Relaxed structures: CuSiF6

One point defect at a time was put into CuSiF6: F vacancy (site 1 of 3); F interstitial. The perfect cell has 32 atoms. Its lattice was held, and the atoms relaxed.

CuSiF6 (P-1), spin-polarized, relaxed in r2SCAN+D4:
{"group": "P-1", "cell": {"a": 4.691, "b": 4.831, "c": 5.01, "alpha": 63.18, "beta": 89.74, "gamma": 61.38}, "sites": [["Cu", "1a", 0, 0, 0], ["F", "2i", 0.1457, 0.1281, 0.2616], ["F", "2i", 0.2631, 0.1327, 0.7291], ["F", "2i", 0.4249, 0.419, 0.2867], ["Si", "1f", 0.5, 0, 0.5]]}

A neutral F vacancy (site 1 of 3) in CuSiF6 (P-1), 32-atom cell, spin-polarized, relaxed in r2SCAN (doubtful):
31
Lattice="-4.7519 -2.5834 -4.3032 -0.109 6.0047 -4.2795 7.1344 -4.2575 -0.0424" pbc="T T T"
F -1.422 0.363 -7.453
F 0.747 -0.722 -7.39
F -4.235 1.631 -7.334
F 0.564 1.664 -7.344
F 3.33 0.029 -6.928
Si -4.761 0.359 -6.363
Si -0.056 0.435 -6.421
F -0.669 -0.796 -5.495
F -0.871 1.599 -5.46
F 4.007 1.669 -5.476
F 1.602 -2.766 -5.401
F -3.355 0.496 -5.407
F 1.3 0.526 -5.374
F -1.464 4.321 -5.229
Cu 0.012 -2.598 -4.299
Cu 2.33 1.752 -4.286
Cu -2.383 1.715 -4.245
Cu -0.108 5.914 -4.229
F -1.577 -2.37 -3.155
F 3.167 -2.423 -3.146
F 0.964 -1.382 -3.117
F 2.943 -0.056 -3.091
F 0.758 1.831 -3.06
F 5.705 -1.424 -3.024
F -1.6 -0.006 -3.047
Si -2.253 -1.166 -2.178
Si 2.364 -1.293 -2.139
F 1.79 -2.551 -1.215
F 6.611 -2.585 -1.111
F 3.74 -1.2 -1.14
F 1.544 -0.178 -1.132

A neutral F vacancy (site 1 of 3) in CuSiF6 (P-1), 32-atom cell, spin-polarized, relaxed in PBEsol (doubtful):
31
Lattice="-4.7777 -2.617 -4.2851 -0.0917 6.1447 -4.3185 7.1677 -4.3255 -0.0286" pbc="T T T"
Cu 2.308 -0.866 -8.573
F -1.416 0.411 -7.476
F 0.785 -0.655 -7.416
F -4.286 1.669 -7.353
F 0.556 1.741 -7.353
F 3.39 -0.064 -6.847
Si -4.777 0.39 -6.376
Si -0.047 0.497 -6.436
F -0.64 -0.748 -5.516
F -0.889 1.661 -5.466
F 3.995 1.707 -5.494
F 1.595 -2.811 -5.394
F -3.36 0.553 -5.421
F 1.315 0.6 -5.388
F -1.412 4.494 -5.242
Cu 0.02 -2.614 -4.291
Cu -2.389 1.743 -4.251
Cu 2.349 1.829 -4.312
F 3.203 -2.422 -3.157
F -1.546 -2.386 -3.137
F 0.98 -1.382 -3.136
F -1.682 -0.021 -3.055
F 2.95 -0.038 -3.068
F 0.797 1.898 -3.095
F 5.734 -1.465 -3.036
Si -2.267 -1.203 -2.151
Si 2.38 -1.292 -2.138
F 1.815 -2.566 -1.231
F 6.688 -2.605 -1.123
F 3.756 -1.194 -1.121
F 1.528 -0.184 -1.117

A neutral F vacancy (site 1 of 3) in CuSiF6 (P-1), 32-atom cell, spin-polarized, relaxed in r2SCAN+D4 (doubtful):
31
Lattice="-4.7158 -2.5557 -4.3056 -0.1149 5.94 -4.2743 7.0807 -4.2177 -0.0396" pbc="T T T"
F 0.723 -0.752 -7.383
F -1.423 0.373 -7.447
F -4.176 1.631 -7.324
F 0.585 1.635 -7.333
F 3.271 0.109 -6.986
Si -4.723 0.362 -6.358
Si -0.058 0.416 -6.413
F -0.696 -0.804 -5.491
F -0.85 1.592 -5.452
F 3.98 1.672 -5.469
F 1.632 3.408 -5.48
F 1.605 -2.713 -5.393
F -3.318 0.474 -5.401
F 1.295 0.48 -5.362
F -1.489 4.245 -5.228
Cu 0.008 -2.583 -4.294
Cu 2.31 1.724 -4.279
Cu -2.365 1.708 -4.243
Cu -0.12 5.841 -4.235
F -1.592 -2.366 -3.156
F 3.131 -2.436 -3.135
F 0.944 -1.36 -3.112
F 2.944 -0.069 -3.095
F 0.74 1.798 -3.055
F 5.654 -1.382 -3.015
F -1.541 0.006 -3.038
Si -2.241 -1.142 -2.191
Si 2.344 -1.291 -2.136
F 6.537 -2.561 -1.104
F 3.718 -1.217 -1.135
F 1.541 -0.159 -1.138

A neutral F interstitial in CuSiF6 (P-1), 32-atom cell, spin-polarized, relaxed in r2SCAN:
33
Lattice="-4.7519 -2.5834 -4.3032 -0.109 6.0047 -4.2795 7.1344 -4.2575 -0.0424" pbc="T T T"
F 0.743 -0.628 -7.399
F -4.296 1.81 -7.27
F -1.428 0.337 -7.182
F 0.567 1.809 -7.129
Si -2.482 4.585 -6.451
Si -4.733 0.459 -6.425
Si -0.012 0.43 -6.267
F 4.072 -0.903 -5.555
F 3.862 1.465 -5.475
F 1.518 -2.843 -5.37
F -3.356 0.589 -5.416
F 1.43 0.616 -5.442
F -1.123 4.683 -5.403
F -0.454 -0.783 -5.307
F -0.811 1.581 -5.26
Cu 6.947 1.727 -4.354
Cu -0.093 -3.194 -4.301
Cu 2.423 1.899 -4.33
Cu 4.745 -2.547 -4.23
F 2.541 -0.032 -3.449
F 3.383 -5.723 -3.229
F -1.605 -2.584 -3.172
F 0.878 2.081 -3.241
F 3.205 -2.32 -3.11
F 0.864 -1.673 -3.147
F 5.74 -1.336 -3.133
F -1.791 -0.155 -3.062
Si 2.211 -1.174 -2.298
F 3.551 -0.415 -1.532
F 6.736 -2.58 -1.358
F 1.276 -0.079 -1.377
F 1.961 -2.307 -1.097
F 4.479 -2.299 -0.633

A neutral F interstitial in CuSiF6 (P-1), 32-atom cell, spin-polarized, relaxed in PBEsol:
33
Lattice="-4.7777 -2.617 -4.2851 -0.0917 6.1447 -4.3185 7.1677 -4.3255 -0.0286" pbc="T T T"
F 0.759 -0.607 -7.396
F -4.266 1.846 -7.354
F -1.412 0.438 -7.316
F 0.608 1.836 -7.123
Si -2.497 4.741 -6.469
Si -4.735 0.55 -6.423
Si -0.033 0.468 -6.297
F 4.101 -0.833 -5.561
F -3.308 0.671 -5.452
F 3.833 1.542 -5.482
F 1.58 -2.812 -5.404
F -0.573 -0.737 -5.384
F 1.384 0.608 -5.389
F -1.145 4.86 -5.391
F -0.835 1.658 -5.316
Cu 7 1.806 -4.359
Cu 2.4 1.895 -4.321
Cu -0.147 -3.348 -4.233
Cu 4.78 -2.523 -4.245
F 2.536 -0.05 -3.421
F 3.372 -5.798 -3.205
F 0.882 2.119 -3.238
F -1.6 -2.527 -3.139
F 3.257 -2.342 -3.115
F 0.895 -1.756 -3.117
F 5.787 -1.333 -3.147
F -1.849 -0.11 -3.023
Si 2.232 -1.219 -2.279
F 3.562 -0.445 -1.491
F 1.266 -0.122 -1.356
F 6.839 -2.545 -1.326
F 2.05 -2.363 -1.07
F 4.662 -2.351 -0.712

A neutral F interstitial in CuSiF6 (P-1), 32-atom cell, spin-polarized, relaxed in r2SCAN+D4:
33
Lattice="-4.7158 -2.5557 -4.3056 -0.1149 5.94 -4.2743 7.0807 -4.2177 -0.0396" pbc="T T T"
F 0.717 -0.659 -7.385
F -4.229 1.786 -7.283
F -1.436 0.341 -7.163
F 0.587 1.781 -7.131
Si -4.697 0.455 -6.426
Si -2.471 4.531 -6.45
Si -0.016 0.421 -6.26
F 4.012 -0.909 -5.552
F 3.835 1.455 -5.473
F 1.52 -2.787 -5.376
F -3.325 0.558 -5.411
F 1.425 0.584 -5.439
F -1.114 4.608 -5.4
F -0.479 -0.772 -5.284
F -0.794 1.594 -5.263
Cu -0.083 -3.151 -4.297
Cu 6.884 1.698 -4.345
Cu 2.4 1.886 -4.327
Cu 4.71 -2.526 -4.226
F 2.547 -0.031 -3.457
F 3.348 -5.649 -3.233
F -1.609 -2.579 -3.175
F 0.844 -1.636 -3.151
F 0.857 2.026 -3.233
F 3.172 -2.323 -3.101
F 5.685 -1.304 -3.129
F -1.757 -0.148 -3.059
Si 2.196 -1.158 -2.298
F 3.538 -0.414 -1.539
F 6.652 -2.56 -1.352
F 1.273 -0.054 -1.382
F 1.92 -2.287 -1.098
F 4.421 -2.282 -0.608
